Relaxed structures: amorphous Hf55Y36Al9 oxide

A learned potential made each cell by melting and quenching, and DFT then relaxed it at 0 K.

A cell of the glass, with its volume free (Al3Hf20O64Y13), relaxed in r2SCAN+rVV10:
100
Lattice="10.8889 0 0 0 10.8889 0 0 0 10.8889" pbc="T T T"
Hf 3.599 4.076 0.109
Y 10.034 3.341 0.274
O 6.651 6.406 0.381
O 7.911 4.115 0.494
O 6.315 9.082 0.51
O 3.464 5.958 0.645
Hf 10.697 7.908 0.555
O 0.77 9.701 0.555
Hf 5.308 10.757 0.591
O 3.729 8.775 1.021
Y 10.067 0.365 1.105
O 9.228 9.251 1.231
O 5.345 3.724 1.276
O 9.322 6.389 1.272
Hf 7.751 7.958 1.258
O 6.197 1.407 1.46
O 3.048 2.665 1.466
Hf 2.418 10.296 1.489
O 0.726 4.315 1.575
O 0.804 7.114 2.076
O 10.074 2.235 2.26
O 4.195 0.241 2.427
Y 6.836 5.037 2.357
O 1.181 0.67 2.517
Y 3.041 7.194 2.596
Hf 1.355 2.719 2.676
Hf 4.712 2.292 2.779
Hf 10.543 5.512 2.886
O 7.278 7.175 3.012
O 8.807 4.43 3.232
O 2.486 9.296 3.274
O 4.933 6.143 3.431
O 7.829 1.699 3.929
Al 9.361 2.7 3.862
O 5.786 3.712 3.907
O 3.097 3.122 3.973
O 9.615 9.292 4.03
O 0.262 3.726 4.084
O 2.226 5.804 4.068
O 6.29 9.543 4.22
Hf 4.251 10.151 4.376
Y 0.755 10.28 4.383
O 5.105 1.332 4.63
O 10.311 6.433 4.709
Hf 6.176 7.523 4.691
O 10.326 1.104 4.795
Hf 4.061 4.851 4.858
O 4.165 8.176 4.916
Y 8.199 10.643 4.905
O 2.568 0.414 5.106
Hf 6.78 2.647 5.406
Al 9.749 8.11 5.371
O 8.998 3.145 5.664
O 8.035 7.409 5.69
O 0.701 8.429 5.665
Hf 1.303 6.371 5.777
O 5.41 6.082 6.037
Y 0.247 2.718 6.1
Hf 3.734 1.53 6.344
O 7.075 4.338 6.382
O 2.988 5.413 6.448
Y 8.948 5.35 6.378
O 4.567 10.421 6.371
O 4.825 3.315 6.458
O 9.337 9.496 6.676
O 6.976 1.004 6.75
O 0.311 4.895 6.806
O 2.092 2.36 7.145
Y 4.134 7.546 7.14
O 6.234 8.589 7.168
O 9.918 7.157 7.434
O 1.96 7.339 7.539
Hf 5.779 4.639 7.883
Hf 8.113 8.209 7.87
Y 0.454 8.818 7.929
Hf 5.865 10.491 7.945
O 10.534 2.02 8.197
O 4.032 0.94 8.267
O 7.438 6.094 8.258
Y 8.462 1.376 8.484
O 1.596 10.639 8.646
O 7.771 10.067 8.654
O 7.367 3.366 8.844
Y 1.087 5.566 8.8
O 4.683 6.167 8.754
Hf 1.423 1.825 9.024
O 4.37 9.183 9.004
Al 3.258 10.52 9.139
O 5.004 3.605 9.634
O 10.042 4.93 9.637
O 2.049 3.727 9.688
O 6.068 0.77 9.819
O 0.717 7.492 9.773
Hf 8.256 5.709 10.042
O 8.72 7.707 9.997
Y 4.81 7.437 10.528
O 8.618 1.604 10.651
Hf 6.602 2.685 10.692
O 3.386 0.284 10.76
O 0.542 1.653 10.809

A cell of the glass, with its volume free (Al3Hf20O64Y13), relaxed in r2SCAN+rVV10:
100
Lattice="10.8746 0 0 0 10.8746 0 0 0 10.8746" pbc="T T T"
O 2.405 4.422 0.136
O 6.886 2.952 0.426
Y 5.855 5.069 0.356
Y 8.924 0.937 0.505
O 2.08 1.704 0.485
Y 0.749 6.279 0.506
O 8.045 5.785 0.712
O 9.704 2.97 0.827
Hf 0.856 3.275 0.821
Hf 8.336 7.863 0.755
Y 5.517 9.869 0.765
O 2.695 7.073 1.003
Y 0.354 9.435 1.467
O 9.025 9.805 1.537
O 10.087 7.392 1.624
O 6.893 0.554 1.935
Al 6.408 2.231 1.964
O 6.905 8.497 2.117
O 0.229 4.829 2.171
O 4.006 10.645 2.203
Hf 3.126 1.589 2.328
O 4.773 2.832 2.291
O 5.485 5.663 2.396
Y 8.892 4.734 2.509
O 1.612 2.895 2.689
Al 2.835 7.246 2.728
O 1.379 0.222 2.792
O 7.324 3.207 3.09
O 1.707 8.591 3.115
O 9.319 1.17 3.249
O 4.265 8.128 3.298
Hf 7.977 10.168 3.304
O 1.969 6.111 3.778
Hf 6.158 7.25 3.752
Hf 5.062 4.266 3.892
Hf 3.164 9.918 3.876
O 7.659 5.848 4.014
Hf 1.067 4.269 4.088
O 9.873 9.643 4.23
Hf 0.131 0.538 4.346
O 3.512 1.13 4.283
O 9.725 4.054 4.469
O 3.212 4.016 4.611
O 7.21 8.779 4.609
O 7.041 0.622 4.695
Hf 8.181 2.289 4.753
O 5.011 6.018 4.91
Y 0.547 7.983 5.033
O 0.944 2.275 5.185
O 5.949 3.125 5.302
O 1.592 10.251 5.399
O 9.495 7.152 5.488
O 4.419 9.84 5.528
O 9.456 0.928 5.819
Y 5.118 1.018 5.807
Hf 8.713 5.454 5.886
O 0.903 5.24 6.017
Y 3.15 5.805 6.017
O 2.489 7.829 5.959
Y 8.674 9.1 6.296
O 8.283 3.192 6.608
O 7.016 5.993 6.765
Hf 3.059 9.415 6.943
Hf 1.629 1.936 7.007
O 10.701 8.733 7.133
Y 6.205 3.965 7.396
O 3.234 0.731 7.466
O 4.569 5.437 7.637
Hf 9.414 1.564 7.707
O 6.02 1.688 7.724
O 7.086 8.591 7.741
O 10.836 3.002 7.783
O 2.406 3.629 7.849
O 9.485 5.408 7.868
O 0.459 0.634 8.026
Hf 0.498 4.94 7.985
O 4.245 8.228 8.155
O 8.897 10.479 8.232
Hf 5.972 6.987 8.386
O 2.022 9.47 8.685
O 1.969 6.2 8.794
Hf 10.805 9.554 8.944
O 6.902 5.305 9.235
Al 7.69 9.391 9.2
O 8.333 2.208 9.308
Hf 3.412 4.69 9.286
O 4.997 3.491 9.522
Hf 6.198 1.746 9.684
Y 2.793 0.401 9.811
Y 8.766 4.321 9.889
Hf 2.943 7.878 9.866
O 9.15 8.56 9.902
O 4.478 6.352 10.022
O 0.034 4.648 10.078
O 6.635 8.146 10.238
O 7.121 10.782 10.18
O 0.88 8.271 10.429
O 10.805 0.006 10.64
O 4.718 0.932 10.661
O 3.595 9.477 10.742

A cell of the glass, with its volume free (Al3Hf20O64Y13), relaxed in r2SCAN+rVV10:
100
Lattice="10.7395 0 0 0 10.7395 0 0 0 10.7395" pbc="T T T"
Hf 9.959 0.129 0.27
Hf 6.388 5.672 0.362
O 4.305 10.209 0.447
O 6.084 1.694 0.51
O 7.992 4.329 0.506
O 0.099 6.038 0.528
O 7.994 7.082 0.484
O 2.5 4.159 0.569
O 4.156 6.084 0.584
O 2.26 8.216 0.822
O 9.64 8.947 1.027
Hf 1.503 2.373 1.097
O 1.109 0.249 1.157
O 10.624 3.677 1.323
O 5.443 4.07 1.347
Y 4.508 8.139 1.417
O 6.563 9.272 1.743
Hf 4.935 0.673 1.856
O 9.093 1.224 1.889
O 3.561 2.127 1.909
Y 7.424 2.854 1.997
Hf 3.683 4.796 2.071
Al 0.086 5.253 2.169
O 6.176 6.442 2.366
Y 8.086 7.606 2.637
Y 1.667 9.313 2.598
O 3.935 9.791 2.986
O 1.179 2.062 3.13
O 1.65 4.961 3.132
O 9.368 5.633 3.089
O 3.732 6.781 3.139
O 6.25 1.42 3.416
O 0.605 7.457 3.416
Hf 10.1 1.343 3.554
O 0.108 10.209 3.771
O 6.862 4.121 3.917
O 4.267 4.254 4.049
O 9.254 3.13 4.14
Hf 5.632 5.972 4.299
O 8.517 8.93 4.332
Al 8.522 4.782 4.429
Hf 2.147 6.494 4.529
O 6.1 8.175 4.647
Y 2.082 3.053 4.785
O 7.597 6.345 4.78
O 2.276 8.731 4.842
Hf 4.271 8.926 4.826
Hf 7.193 10.54 4.937
Hf 5.658 2.758 4.955
Hf 10.482 8.59 4.957
O 8.906 0.723 5.052
O 5.122 10.719 5.25
O 4.066 6.671 5.576
O 3.857 2.227 5.867
O 2.105 4.918 5.938
Al 7.54 7.797 5.917
O 0.925 7.144 6.034
O 6.789 1.711 6.211
O 0.592 2.4 6.226
O 5.782 4.452 6.346
O 8.8 4.681 6.287
Y 9.125 2.418 6.459
O 9.246 7.721 6.515
O 0.191 9.758 6.546
O 7.456 9.547 6.617
O 4.156 9.168 6.87
Hf 3.86 4.93 7.003
Hf 4.326 0.6 7.102
Y 10.537 5.821 7.312
O 6.583 6.969 7.313
Y 1.934 8.721 7.34
Hf 9.326 9.638 7.733
O 2.522 0.276 7.842
O 8.969 0.794 7.904
Hf 7.341 5.057 7.865
Y 1.403 2.336 8.336
O 3.166 3.677 8.339
O 3.748 6.362 8.278
Hf 5.073 8.062 8.366
O 5.042 1.701 8.529
O 8.271 3.287 8.596
O 0.425 4.29 8.76
O 0.633 7.271 8.804
O 6.007 9.81 8.926
Y 7.105 1.355 8.989
O 8.938 5.791 9.003
O 8.478 8.454 9.112
O 3.205 8.496 9.16
O 5.955 4.752 9.296
O 0.044 9.796 9.422
Hf 9.719 4.026 10.15
Y 2.304 6.444 10.111
O 2.54 1.727 10.174
O 10.586 2.029 10.184
Y 4.36 3.026 10.175
O 5.744 7.562 10.232
Y 2.426 10.227 10.164
Hf 9.873 7.546 10.26
O 8.086 0.11 10.397
Hf 7.138 9.081 10.536

A cell of the glass, with its volume free (Al4Hf19O62Y12), relaxed in r2SCAN+rVV10:
97
Lattice="10.7886 0 0 0 10.7886 0 0 0 10.7886" pbc="T T T"
O 8.94 7.4 0.152
Hf 4.46 9.356 0.206
O 2.711 5.139 0.401
Y 1.811 7.112 0.493
O 5.76 2.449 0.669
O 3.181 2.504 0.658
O 0.18 3.829 0.775
Y 10.184 1.681 0.885
O 6.171 8.611 0.917
Hf 9.453 9.154 0.917
Y 4.772 4.562 1.144
O 8.144 2.321 1.228
O 3.846 7.641 1.28
O 0.599 8.865 1.251
O 3.195 10.237 1.506
O 6.515 6.086 1.596
O 1.018 0.836 1.973
Al 1.565 9.99 2.164
Al 0.372 4.573 2.312
O 9.091 10.76 2.265
Hf 6.663 1.944 2.518
Hf 5.416 7.544 2.553
O 0.927 6.2 2.753
O 9.032 8.212 2.796
O 4.958 1.001 2.991
Y 2.774 1.764 2.978
O 4.135 5.56 3.029
O 6.284 3.764 3.076
O 1.6 3.723 3.194
Y 7.935 5.391 3.225
O 9.783 4.079 3.342
O 6.416 9.267 3.3
O 1.323 9.368 3.815
Hf 8.268 9.856 3.767
Hf 2.494 5.363 4.189
O 7.223 0.886 4.291
O 6.23 6.441 4.256
O 4.305 8.441 4.296
Y 10.539 7.658 4.436
O 0.83 1.539 4.532
O 3.767 3.197 4.489
Hf 5.319 10.516 4.564
Hf 5.329 4.431 4.845
O 8.878 6.366 4.882
O 3.326 0.143 4.979
Hf 10.743 3.266 4.965
O 9.627 9.631 5.209
O 1.754 7.06 5.279
Hf 2.592 8.987 5.325
O 7.4 4.149 5.464
O 4.004 5.765 5.631
O 1.473 4.363 5.686
Hf 5.401 7.389 5.848
Hf 0.075 0.287 5.93
O 6.444 9.101 5.929
O 9.51 1.907 6.048
O 5.462 0.746 6.364
Y 3.462 1.901 6.569
Y 7.173 2.114 6.594
O 5.179 3.439 6.625
Hf 8.446 5.587 6.683
O 9.895 4.202 6.763
O 1.358 9.672 6.759
O 3.93 8.485 6.944
O 10.143 6.994 7.002
O 1.32 1.648 7.102
O 6.232 6.027 7.102
Y 1.218 5.797 7.38
O 10.181 0.342 7.914
Y 6.007 9.947 7.979
Hf 10.461 2.542 8.102
O 7.595 0.62 8.241
Hf 4.857 4.721 8.22
O 3.349 6.126 8.286
O 3.549 0.547 8.585
O 0.867 4.063 8.634
Al 3.661 7.815 8.556
O 7.987 8.805 8.638
O 8.338 5.985 8.691
O 3.432 3.33 8.829
O 5.981 2.645 8.865
Al 8.941 10.303 8.872
Y 1.437 10.553 8.851
Hf 9.72 7.448 8.957
O 8.892 2.714 9.309
O 5.21 8.232 9.265
O 0.712 6.693 9.427
O 10.369 9.308 9.642
O 2.732 8.738 9.747
O 0.759 1.72 9.855
Hf 4.388 1.826 9.92
O 5.546 5.22 9.975
Hf 7.366 1.749 10.133
O 5.628 0.153 10.201
Y 6.875 6.976 10.228
Hf 1.796 3.602 10.323
O 8.705 0.119 10.561

A cell of the glass, with its volume free (Al3Hf19O62Y13), relaxed in r2SCAN+rVV10:
97
Lattice="10.8126 0 0 0 10.8126 0 0 0 10.8126" pbc="T T T"
O 5.281 2.49 0.045
O 1.537 6.779 0.124
O 7.05 4.891 0.415
Hf 9.094 5.143 0.518
O 5.689 9.965 0.459
Hf 10.684 8.033 0.654
Hf 3.448 2.304 0.819
Y 4.155 7.97 0.805
Hf 7.517 8.481 0.918
O 2.306 9.404 1.009
O 8.838 3.293 1.32
Hf 2.022 5.266 1.281
O 9.36 9.575 1.449
O 8.847 6.98 1.568
O 7.322 0.95 1.715
Y 6.693 3.023 1.716
O 0.089 4.794 1.751
O 3.538 4.023 2.125
Al 5.791 10.765 2.055
O 2.397 1.182 2.333
O 4.937 1.517 2.351
O 5.698 7.087 2.366
Al 2.871 10.241 2.437
O 10.366 1.306 2.457
O 2.99 6.63 2.523
O 0.44 7.593 2.549
O 7.049 9.521 2.574
O 4.487 9.708 2.803
Hf 8.643 0.137 2.94
Hf 9.914 3.303 3.012
Hf 4.611 5.682 3.341
O 5.866 4.079 3.495
O 8.877 4.922 3.716
Hf 9.83 6.73 3.685
O 1.86 9.786 3.793
Hf 0.898 0.762 3.854
O 8.37 2.302 3.937
Y 3.929 2.622 3.932
Y 6.089 8.574 4.306
Y 1.867 7.633 4.439
O 8.195 7.743 4.358
O 0.65 5.7 4.525
O 0.194 2.671 4.722
O 10.114 10.649 4.69
O 3.308 4.602 4.818
O 7.593 10.551 4.771
O 4.668 6.969 4.909
O 2.378 1.436 5.045
Y 7.416 4.087 5.195
O 10.632 8.007 5.178
O 4.832 2.062 5.783
Hf 8.988 8.996 5.807
Y 1.451 4.293 5.907
Y 9.356 1.54 5.988
O 4.47 10.107 6.07
O 5.662 4.847 6.247
Al 4.439 6.172 6.517
O 6.9 8.706 6.467
O 7.397 2.308 6.61
Y 6.474 0.259 6.682
Hf 3.27 0.905 6.717
O 2.925 7.425 6.74
O 8.925 4.577 6.837
O 8.817 10.516 7.226
Hf 4.669 3.432 7.345
O 2.488 2.656 7.501
O 9.095 7.763 7.494
O 3.496 5.048 7.607
Hf 4.077 8.859 7.668
O 0.752 5.252 7.906
O 2.493 10.29 7.891
O 9.955 2.01 8.012
O 5.225 7.084 7.955
O 4.836 1.381 8.105
Hf 9.619 5.927 8.161
Hf 7.176 8.075 8.414
Y 8.016 3.166 8.542
O 5.76 9.775 8.534
O 5.913 3.895 8.782
O 7.602 6.066 8.79
Y 2.403 6.433 8.915
Y 0.782 2.975 9.077
Y 9.505 0.041 9.328
O 7.509 1.19 9.441
O 3.261 8.476 9.499
O 9.653 4.219 9.606
Hf 5.825 5.612 9.836
Hf 5.625 0.654 9.864
O 0.739 0.984 9.938
O 8.176 9.083 9.901
O 0.253 9.205 9.856
Hf 1.986 10.218 9.93
O 9.936 6.662 10.133
O 6.191 7.539 10.444
O 3.524 0.678 10.459
O 3.956 5.866 10.612
O 2.132 3.638 10.763

A cell of the glass, with its volume free (Al3Hf20O64Y13), relaxed in r2SCAN+rVV10:
100
Lattice="10.8465 0 0 0 10.8465 0 0 0 10.8465" pbc="T T T"
Hf 0.331 2.054 0.049
O 9.634 5.654 0.086
O 10.409 0.164 0.529
Hf 3.503 10.454 0.518
O 9.036 8.723 0.687
O 9.602 2.979 0.818
O 0.619 7.677 0.769
Y 3.776 3.094 0.86
Hf 7.604 2.355 1.03
O 2.94 5.131 1.134
Hf 5.694 8.075 1.15
O 3.606 7.687 1.474
O 1.558 2.247 1.569
O 7.717 4.505 1.638
Hf 0.236 9.418 1.642
O 5.835 2.754 1.846
O 5.638 6.12 1.83
Hf 9.712 4.758 2.006
O 2.012 10.224 2.026
O 3.753 1.224 2.139
O 4.699 9.736 2.098
Al 3.93 5.973 2.324
O 7.814 1.007 2.542
Al 8.623 8.283 2.48
O 6.92 8.441 2.738
O 9.354 6.686 2.781
O 9.712 9.549 3.094
Y 5.644 0.575 3.171
Hf 6.343 4.497 3.166
O 4.333 4.434 3.27
Hf 3.118 8.816 3.323
O 0.371 4.929 3.367
Hf 2.21 1.4 3.467
O 9.247 3.362 3.523
O 1.097 8.232 3.53
O 3.796 6.93 3.85
O 0.045 1.281 4.212
Hf 8.48 1.569 4.358
Hf 10.81 6.669 4.43
O 6.815 2.982 4.488
O 2.016 3.111 4.5
O 2.306 10.414 4.521
O 6.851 5.755 4.641
O 4.537 9.4 4.689
O 4.212 1.331 4.783
Hf 0.008 3.431 4.886
Y 5.828 7.672 5.035
O 6.879 0.598 5.087
Y 0.196 9.878 5.051
Y 3.296 4.931 5.162
O 9.573 7.959 5.368
O 1.631 6.336 5.455
O 10.082 5.17 5.835
Hf 5.691 2.124 6.012
O 9.274 2.437 6.042
Hf 3.696 10.543 6.225
O 4.92 3.939 6.416
O 4.459 6.688 6.528
O 9.474 10.592 6.491
Y 7.981 5.601 6.607
O 7.291 7.77 6.691
O 1.315 0.333 6.8
O 0.692 3.016 6.946
O 0.479 8.615 7.043
Hf 10.434 1.351 7.335
Y 2.344 7.186 7.287
Hf 9.086 8.687 7.259
O 5.342 9.899 7.271
O 4.142 1.348 7.375
O 2.554 4.825 7.501
O 2.934 9.253 7.589
O 6.78 1.927 7.702
Y 0.081 4.835 8.131
Hf 4.554 5.087 8.126
O 8.8 4.165 8.288
O 6.465 5.68 8.305
Y 2.557 2.592 8.361
O 9.194 6.841 8.352
Y 5.841 8.053 8.497
Hf 1.278 9.909 8.507
Al 7.99 2.674 8.685
O 7.682 9.581 8.734
Y 5.613 0.443 8.952
O 0.953 1.031 9.121
O 9.224 1.411 9.06
O 0.932 6.725 9.086
O 3.946 6.809 9.104
O 10.206 9.314 9.149
O 4.115 3.771 9.539
O 0.986 3.573 9.745
O 7.096 3.196 10.099
Hf 10.123 7.408 10.117
O 3.765 1.199 10.212
Y 7.565 5.345 10.185
Hf 8.728 10.415 10.219
O 2.138 9.436 10.273
O 5.035 9.459 10.37
O 6.785 7.378 10.488
Y 2.457 6.78 10.692
O 7.159 0.64 10.782
